Relaxed structures from a DFT study of Ta at the coincidence interface of Cu(111) with Ti-terminated TiN(111)

They can include metastable forms and reference structures, such as a clean host or a free molecule. Learned potentials proposed many of the starting structures, and made any amorphous part.

A slab (Cu83N27TaTi36, net moment 5.6 μB), relaxed in r2SCAN with the first 30 atoms held:
147
Lattice="7.5849 4.3791 0 -7.5849 4.3791 0 0 0 34.93" pbc="T T F"
N -1.696 2.94 12.618
N 3.361 2.94 12.618
N 0.833 7.319 12.618
N 0.833 1.48 12.66
N -4.224 4.399 12.66
N 0.833 4.399 12.66
N 5.889 4.399 12.66
N -1.696 5.859 12.66
N 3.361 5.859 12.66
Ti -2.523 1.507 13.802
Ti 2.534 1.507 13.802
Ti -0.041 2.94 13.802
Ti 5.015 2.94 13.802
Ti -2.523 4.372 13.802
Ti 2.534 4.372 13.802
Ti 0.006 5.886 13.802
Ti 2.487 7.319 13.802
Ti 0.006 8.751 13.802
Cu -1.696 2.94 16.009
Cu 3.361 2.94 16.009
Cu 0.833 7.319 16.009
Cu -0.502 0.866 16.082
Cu -4.089 2.943 16.082
Cu 0.968 2.943 16.082
Cu -5.553 5.011 16.082
Cu -0.496 5.011 16.082
Cu 4.561 5.011 16.082
Cu -3.03 5.244 16.082
Cu 2.026 5.245 16.082
Cu -1.56 7.322 16.082
Ti -0.01 0.019 6.502
Ti -2.538 1.48 6.502
Ti 2.519 1.48 6.502
Ti -5.067 2.939 6.502
Ti -0.01 2.939 6.502
Ti 5.047 2.939 6.502
Ti -2.538 4.399 6.502
Ti 2.519 4.399 6.502
Ti -0.01 5.859 6.502
N -0.853 1.48 7.655
N -3.381 2.939 7.656
N 1.676 2.939 7.655
N -5.909 4.399 7.656
N -0.853 4.399 7.656
N 4.204 4.399 7.656
N -3.381 5.859 7.656
N 1.676 5.859 7.655
N -0.852 7.318 7.655
Ti 0.833 1.48 8.877
Ti -1.695 2.939 8.881
Ti 3.361 2.939 8.881
Ti -4.224 4.399 8.877
Ti 0.833 4.399 8.877
Ti 5.89 4.399 8.877
Ti -1.695 5.859 8.877
Ti 3.361 5.859 8.877
Ti 0.833 7.318 8.881
N -0.01 0.019 10.15
N -2.538 1.48 10.15
N 2.519 1.48 10.149
N -5.067 2.939 10.15
N -0.011 2.94 10.15
N 5.046 2.939 10.15
N -2.538 4.399 10.15
N 2.519 4.399 10.15
N -0.01 5.859 10.15
Ti -0.851 1.476 11.425
Ti -3.385 2.94 11.424
Ti 1.671 2.939 11.424
Ti -5.907 4.403 11.424
Ti -0.851 4.403 11.424
Ti 4.206 4.403 11.424
Ti -3.379 5.855 11.425
Ti 1.678 5.855 11.425
Ti -0.857 7.319 11.424
Cu -2.934 2.19 18.152
Cu -0.419 2.24 18.156
Cu 2.12 2.19 18.153
Cu -6.779 4.394 18.155
Cu -4.22 4.4 18.159
Cu -1.722 4.393 18.156
Cu 0.836 4.402 18.159
Cu 3.333 4.393 18.154
Cu 5.893 4.402 18.159
Cu -2.947 6.619 18.155
Cu -0.407 6.567 18.153
Cu 2.108 6.618 18.154
Cu -1.686 1.482 20.224
Cu 0.837 1.48 20.216
Cu -5.487 3.675 20.221
Cu -2.959 3.667 20.225
Cu -0.43 3.675 20.22
Cu 2.096 3.667 20.224
Cu 4.626 3.675 20.221
Cu -4.219 5.864 20.217
Cu -1.692 5.859 20.216
Cu 0.842 5.86 20.224
Cu 3.37 5.862 20.21
Cu -0.432 8.04 20.217
Cu -0.423 0.743 22.277
Cu -4.214 2.944 22.288
Cu -1.688 2.943 22.287
Cu 0.837 2.942 22.286
Cu 3.363 2.946 22.288
Cu -5.485 5.135 22.288
Cu -2.96 5.137 22.278
Cu -0.425 5.131 22.285
Cu 2.113 5.137 22.276
Cu 4.636 5.135 22.288
Cu -1.69 7.316 22.288
Cu 0.84 7.316 22.288
Cu -0.424 2.199 24.349
Cu -6.747 4.392 24.348
Cu -4.224 4.409 24.348
Cu -1.7 4.409 24.349
Cu 0.852 4.409 24.347
Cu 3.376 4.408 24.35
Cu 5.899 4.393 24.348
Cu -2.962 6.594 24.349
Cu 2.114 6.595 24.35
Cu -2.948 2.215 24.362
Cu 2.099 2.215 24.359
Cu -0.424 6.586 24.359
Cu -1.717 1.444 26.432
Cu 0.874 1.444 26.429
Cu -5.478 3.672 26.408
Cu -3 3.666 26.432
Cu 2.155 3.665 26.431
Cu 4.634 3.673 26.408
Cu -4.21 5.86 26.42
Cu -1.704 5.91 26.43
Cu 0.86 5.909 26.431
Cu 3.366 5.86 26.421
Cu -0.422 8.057 26.419
Ta -0.423 3.672 26.567
Cu -0.421 0.771 28.468
Cu -4.24 2.924 28.477
Cu 3.397 2.925 28.477
Cu -5.449 5.12 28.475
Cu -2.935 5.126 28.468
Cu 2.094 5.126 28.47
Cu 4.605 5.12 28.478
Cu -1.682 7.354 28.475
Cu 0.839 7.355 28.477
Cu -1.721 2.923 28.634
Cu 0.878 2.922 28.632
Cu -0.422 5.174 28.632

A slab (Cu83N27TaTi36, net moment 5.6 μB), relaxed in r2SCAN with the first 30 atoms held:
147
Lattice="7.5849 4.3791 0 -7.5849 4.3791 0 0 0 34.93" pbc="T T F"
N -1.696 2.94 12.618
N 3.361 2.94 12.618
N 0.833 7.319 12.618
N 0.833 1.48 12.66
N -4.224 4.399 12.66
N 0.833 4.399 12.66
N 5.889 4.399 12.66
N -1.696 5.859 12.66
N 3.361 5.859 12.66
Ti -2.523 1.507 13.802
Ti 2.534 1.507 13.802
Ti -0.041 2.94 13.802
Ti 5.015 2.94 13.802
Ti -2.523 4.372 13.802
Ti 2.534 4.372 13.802
Ti 0.006 5.886 13.802
Ti 2.487 7.319 13.802
Ti 0.006 8.751 13.802
Cu -1.696 2.94 16.009
Cu 3.361 2.94 16.009
Cu 0.833 7.319 16.009
Cu -0.502 0.866 16.082
Cu -4.089 2.943 16.082
Cu 0.968 2.943 16.082
Cu -5.553 5.011 16.082
Cu -0.496 5.011 16.082
Cu 4.561 5.011 16.082
Cu -3.03 5.244 16.082
Cu 2.026 5.245 16.082
Cu -1.56 7.322 16.082
Ti -0.01 0.019 6.502
Ti -2.538 1.48 6.502
Ti 2.519 1.48 6.502
Ti -5.067 2.939 6.502
Ti -0.01 2.939 6.502
Ti 5.047 2.939 6.502
Ti -2.538 4.399 6.502
Ti 2.519 4.399 6.502
Ti -0.009 5.859 6.502
N -0.853 1.48 7.655
N -3.381 2.939 7.655
N 1.676 2.939 7.655
N -5.909 4.399 7.655
N -0.853 4.399 7.655
N 4.204 4.399 7.655
N -3.381 5.859 7.655
N 1.676 5.859 7.655
N -0.852 7.318 7.655
Ti 0.833 1.479 8.877
Ti -1.695 2.939 8.881
Ti 3.361 2.939 8.881
Ti -4.224 4.399 8.877
Ti 0.833 4.399 8.877
Ti 5.89 4.399 8.877
Ti -1.695 5.859 8.877
Ti 3.361 5.859 8.877
Ti 0.833 7.318 8.881
N -0.01 0.019 10.15
N -2.538 1.48 10.149
N 2.519 1.48 10.149
N -5.067 2.939 10.149
N -0.011 2.94 10.149
N 5.046 2.939 10.149
N -2.538 4.399 10.149
N 2.519 4.399 10.149
N -0.01 5.859 10.149
Ti -0.85 1.476 11.425
Ti -3.386 2.939 11.424
Ti 1.67 2.939 11.424
Ti -5.907 4.403 11.424
Ti -0.85 4.404 11.424
Ti 4.206 4.404 11.424
Ti -3.379 5.855 11.424
Ti 1.678 5.855 11.424
Ti -0.858 7.319 11.424
Cu -2.937 2.189 18.155
Cu -0.421 2.241 18.153
Cu 2.119 2.19 18.152
Cu -6.78 4.393 18.154
Cu -4.221 4.401 18.16
Cu -1.722 4.392 18.153
Cu 0.834 4.4 18.156
Cu 3.332 4.392 18.153
Cu 5.89 4.401 18.16
Cu -2.949 6.619 18.155
Cu -0.407 6.569 18.156
Cu 2.106 6.62 18.156
Cu -1.685 1.484 20.221
Cu 0.836 1.482 20.215
Cu -5.488 3.677 20.222
Cu -2.959 3.667 20.222
Cu -0.43 3.675 20.222
Cu 2.095 3.667 20.222
Cu 4.624 3.676 20.222
Cu -4.218 5.863 20.221
Cu -1.692 5.859 20.215
Cu 0.841 5.859 20.221
Cu 3.364 5.859 20.215
Cu -0.432 8.048 20.223
Cu -0.425 0.751 22.287
Cu -4.221 2.942 22.284
Cu -1.693 2.947 22.286
Cu 0.836 2.942 22.284
Cu 3.365 2.946 22.287
Cu -5.486 5.132 22.286
Cu -2.961 5.136 22.282
Cu -0.431 5.134 22.286
Cu 2.104 5.132 22.287
Cu 4.635 5.137 22.281
Cu -1.693 7.321 22.284
Cu 0.836 7.316 22.281
Cu -0.429 2.213 24.341
Cu 2.104 2.213 24.342
Cu -6.746 4.392 24.349
Cu -1.701 4.411 24.349
Cu 0.837 4.407 24.341
Cu 3.377 4.41 24.347
Cu -2.951 2.218 24.354
Cu -4.223 4.405 24.354
Cu 5.899 4.406 24.354
Cu -2.959 6.598 24.355
Cu -0.428 6.59 24.355
Cu 2.104 6.587 24.355
Cu -1.68 1.492 26.421
Cu 0.84 1.48 26.401
Cu -5.485 3.662 26.418
Cu -2.964 3.686 26.419
Cu -0.43 3.678 26.401
Cu 2.11 3.679 26.401
Cu 4.643 3.685 26.419
Cu -4.227 5.871 26.421
Cu -1.702 5.869 26.417
Cu 0.839 5.855 26.421
Cu 3.382 5.87 26.418
Cu -0.422 8.041 26.419
Cu -0.447 0.715 28.494
Cu -4.218 2.946 28.481
Cu -1.736 2.949 28.495
Ta 0.838 2.947 28.548
Cu 3.413 2.949 28.494
Cu -5.462 5.094 28.491
Cu -2.957 5.138 28.487
Cu 4.634 5.138 28.489
Cu -0.452 5.175 28.492
Cu 2.129 5.175 28.492
Cu -1.69 7.325 28.481
Cu 0.838 7.322 28.488

A slab (Cu84N27TaTi36, net moment 4.7 μB), relaxed in r2SCAN with the first 30 atoms held:
148
Lattice="7.5849 4.3791 0 -7.5849 4.3791 0 0 0 34.93" pbc="T T F"
N -1.696 2.94 12.618
N 3.361 2.94 12.618
N 0.833 7.319 12.618
N 0.833 1.48 12.66
N -4.224 4.399 12.66
N 0.833 4.399 12.66
N 5.889 4.399 12.66
N -1.696 5.859 12.66
N 3.361 5.859 12.66
Ti -2.523 1.507 13.802
Ti 2.534 1.507 13.802
Ti -0.041 2.94 13.802
Ti 5.015 2.94 13.802
Ti -2.523 4.372 13.802
Ti 2.534 4.372 13.802
Ti 0.006 5.886 13.802
Ti 2.487 7.319 13.802
Ti 0.006 8.751 13.802
Cu -1.696 2.94 16.009
Cu 3.361 2.94 16.009
Cu 0.833 7.319 16.009
Cu -0.502 0.866 16.082
Cu -4.089 2.943 16.082
Cu 0.968 2.943 16.082
Cu -5.553 5.011 16.082
Cu -0.496 5.011 16.082
Cu 4.561 5.011 16.082
Cu -3.03 5.244 16.082
Cu 2.026 5.245 16.082
Cu -1.56 7.322 16.082
Ta -1.7 2.938 4.494
Ti -0.024 0.045 6.473
Ti -2.514 1.523 6.515
Ti 2.517 1.479 6.491
Ti -5.038 2.939 6.473
Ti -0.061 2.939 6.514
Ti 5.047 2.939 6.491
Ti -2.514 4.356 6.515
Ti 2.517 4.4 6.491
Ti -0.024 5.834 6.473
N 1.692 2.939 7.645
N -5.912 4.394 7.63
N 4.195 4.385 7.645
N -3.389 5.873 7.645
N 1.673 5.864 7.63
N -0.847 7.318 7.63
N -0.851 1.476 7.692
N -3.385 2.939 7.693
N -0.851 4.402 7.692
Ti 0.844 1.478 8.871
Ti -1.695 2.939 8.934
Ti 3.361 2.939 8.876
Ti -4.231 4.408 8.871
Ti 0.844 4.401 8.871
Ti 5.885 4.388 8.871
Ti 3.354 5.85 8.872
Ti -1.7 5.87 8.871
Ti 0.833 7.319 8.859
N -0.009 0.018 10.143
N -5.069 2.94 10.142
N -0.009 5.861 10.142
N -2.541 1.475 10.157
N 2.519 1.48 10.151
N -0.004 2.94 10.157
N 5.045 2.94 10.151
N -2.541 4.404 10.157
N 2.519 4.398 10.151
Ti -0.849 1.474 11.426
Ti -3.389 2.94 11.426
Ti 1.669 2.94 11.421
Ti -5.908 4.402 11.42
Ti -0.849 4.406 11.426
Ti 4.207 4.405 11.421
Ti -3.378 5.853 11.422
Ti 1.677 5.856 11.421
Ti -0.856 7.319 11.421
Cu -2.936 2.189 18.154
Cu -0.421 2.24 18.154
Cu 2.12 2.189 18.154
Cu -6.779 4.392 18.155
Cu -4.222 4.401 18.158
Cu -1.723 4.392 18.155
Cu 0.835 4.401 18.158
Cu 3.334 4.392 18.154
Cu 5.891 4.401 18.158
Cu -2.949 6.619 18.154
Cu -0.408 6.568 18.154
Cu 2.107 6.619 18.155
Cu -1.688 1.482 20.222
Cu 0.836 1.48 20.215
Cu -5.488 3.675 20.222
Cu -2.962 3.666 20.222
Cu -0.432 3.675 20.222
Cu 2.095 3.666 20.223
Cu 4.625 3.675 20.222
Cu -4.216 5.861 20.222
Cu -1.693 5.859 20.215
Cu 0.84 5.861 20.222
Cu 3.364 5.859 20.215
Cu -0.433 8.045 20.223
Cu -0.429 0.751 22.286
Cu -4.223 2.939 22.286
Cu -1.694 2.941 22.285
Cu 0.834 2.94 22.286
Cu 3.362 2.941 22.285
Cu -5.487 5.131 22.285
Cu -2.957 5.13 22.286
Cu -0.43 5.131 22.285
Cu 2.099 5.13 22.286
Cu 4.626 5.131 22.285
Cu -1.695 7.319 22.286
Cu 0.834 7.32 22.285
Cu -2.956 2.212 24.351
Cu -0.428 2.212 24.352
Cu 2.101 2.212 24.351
Cu -6.748 4.401 24.351
Cu -4.22 4.402 24.351
Cu -1.692 4.401 24.351
Cu 0.836 4.402 24.351
Cu 3.365 4.401 24.351
Cu 5.893 4.402 24.351
Cu -2.956 6.591 24.352
Cu -0.428 6.591 24.351
Cu 2.101 6.591 24.352
Cu -1.689 1.484 26.411
Cu 0.84 1.484 26.41
Cu -5.481 3.673 26.411
Cu -2.953 3.674 26.41
Cu -0.424 3.673 26.411
Cu 2.103 3.674 26.41
Cu 4.632 3.673 26.411
Cu -4.217 5.863 26.411
Cu -1.688 5.863 26.41
Cu 0.84 5.863 26.411
Cu 3.368 5.863 26.41
Cu -0.425 8.053 26.41
Cu -0.425 0.754 28.452
Cu -4.218 2.943 28.452
Cu -1.689 2.944 28.453
Cu 0.839 2.943 28.452
Cu 3.367 2.944 28.453
Cu -5.482 5.133 28.452
Cu -2.953 5.133 28.452
Cu -0.425 5.133 28.452
Cu 2.103 5.133 28.452
Cu 4.632 5.133 28.452
Cu -1.689 7.322 28.452
Cu 0.839 7.323 28.453

A slab (Cu84N27TaTi36, net moment 0.6 μB), relaxed in r2SCAN with the first 30 atoms held:
148
Lattice="7.5849 4.3791 0 -7.5849 4.3791 0 0 0 34.93" pbc="T T F"
N -1.696 2.94 12.618
N 3.361 2.94 12.618
N 0.833 7.319 12.618
N 0.833 1.48 12.66
N -4.224 4.399 12.66
N 0.833 4.399 12.66
N 5.889 4.399 12.66
N -1.696 5.859 12.66
N 3.361 5.859 12.66
Ti -2.523 1.507 13.802
Ti 2.534 1.507 13.802
Ti -0.041 2.94 13.802
Ti 5.015 2.94 13.802
Ti -2.523 4.372 13.802
Ti 2.534 4.372 13.802
Ti 0.006 5.886 13.802
Ti 2.487 7.319 13.802
Ti 0.006 8.751 13.802
Cu -1.696 2.94 16.009
Cu 3.361 2.94 16.009
Cu 0.833 7.319 16.009
Cu -0.502 0.866 16.082
Cu -4.089 2.943 16.082
Cu 0.968 2.943 16.082
Cu -5.553 5.011 16.082
Cu -0.496 5.011 16.082
Cu 4.561 5.011 16.082
Cu -3.03 5.244 16.082
Cu 2.026 5.245 16.082
Cu -1.56 7.322 16.082
Ta -1.696 2.939 4.492
Ti -0.026 0.047 6.465
Ti -2.514 1.521 6.519
Ti 2.518 1.478 6.493
Ti -5.035 2.939 6.465
Ti -0.057 2.939 6.519
Ti 5.048 2.939 6.493
Ti -2.514 4.358 6.519
Ti 2.517 4.401 6.494
Ti -0.026 5.831 6.465
N 1.693 2.939 7.645
N -5.912 4.393 7.627
N 4.196 4.384 7.645
N -3.389 5.873 7.645
N 1.672 5.864 7.627
N -0.846 7.318 7.627
N -0.851 1.476 7.692
N -3.385 2.939 7.692
N -0.851 4.402 7.692
Ti 0.843 1.478 8.873
Ti -1.695 2.939 8.933
Ti 3.361 2.939 8.876
Ti -4.23 4.407 8.872
Ti 0.843 4.401 8.872
Ti 5.886 4.389 8.872
Ti -1.699 5.868 8.873
Ti 3.355 5.851 8.873
Ti 0.833 7.318 8.855
N -0.009 0.018 10.141
N -5.069 2.939 10.141
N -0.009 5.861 10.141
N -2.541 1.475 10.156
N 2.519 1.48 10.151
N -0.004 2.94 10.156
N 5.046 2.939 10.151
N -2.541 4.404 10.156
N 2.519 4.398 10.151
Ti -0.849 1.474 11.426
Ti -3.389 2.94 11.426
Ti 1.669 2.94 11.422
Ti -5.908 4.402 11.419
Ti -0.849 4.406 11.426
Ti 4.207 4.405 11.422
Ti -3.378 5.854 11.422
Ti 1.677 5.857 11.42
Ti -0.856 7.319 11.42
Cu -2.936 2.189 18.154
Cu -0.421 2.24 18.154
Cu 2.12 2.189 18.154
Cu -6.779 4.393 18.155
Cu -4.222 4.401 18.158
Cu -1.723 4.393 18.155
Cu 0.835 4.401 18.158
Cu 3.334 4.393 18.154
Cu 5.891 4.401 18.158
Cu -2.949 6.62 18.154
Cu -0.408 6.569 18.154
Cu 2.107 6.62 18.155
Cu -1.688 1.482 20.222
Cu 0.836 1.48 20.215
Cu -5.488 3.675 20.222
Cu -2.962 3.666 20.223
Cu -0.431 3.675 20.222
Cu 2.095 3.667 20.223
Cu 4.625 3.675 20.222
Cu -4.216 5.861 20.222
Cu -1.693 5.859 20.215
Cu 0.84 5.861 20.222
Cu 3.364 5.859 20.215
Cu -0.433 8.046 20.223
Cu -0.429 0.751 22.286
Cu -4.223 2.94 22.286
Cu -1.694 2.941 22.286
Cu 0.834 2.94 22.286
Cu 3.362 2.941 22.286
Cu -5.487 5.131 22.285
Cu -2.957 5.13 22.286
Cu -0.43 5.131 22.285
Cu 2.099 5.13 22.286
Cu 4.626 5.131 22.285
Cu -1.695 7.319 22.286
Cu 0.834 7.32 22.286
Cu -2.956 2.212 24.352
Cu -0.427 2.212 24.352
Cu 2.101 2.212 24.352
Cu -6.748 4.402 24.352
Cu -4.22 4.402 24.351
Cu -1.692 4.402 24.352
Cu 0.836 4.402 24.351
Cu 3.365 4.402 24.352
Cu 5.893 4.402 24.351
Cu -2.956 6.591 24.352
Cu -0.428 6.592 24.352
Cu 2.101 6.591 24.352
Cu -1.689 1.485 26.411
Cu 0.84 1.484 26.411
Cu -5.481 3.674 26.411
Cu -2.953 3.674 26.411
Cu -0.424 3.674 26.411
Cu 2.103 3.674 26.411
Cu 4.632 3.674 26.411
Cu -4.217 5.864 26.411
Cu -1.688 5.863 26.411
Cu 0.84 5.864 26.411
Cu 3.368 5.863 26.411
Cu -0.425 8.053 26.411
Cu -0.425 0.754 28.453
Cu -4.218 2.944 28.452
Cu -1.689 2.944 28.453
Cu 0.839 2.944 28.452
Cu 3.367 2.944 28.453
Cu -5.481 5.133 28.453
Cu -2.953 5.134 28.453
Cu -0.425 5.133 28.453
Cu 2.103 5.133 28.453
Cu 4.632 5.133 28.453
Cu -1.689 7.323 28.452
Cu 0.839 7.323 28.453
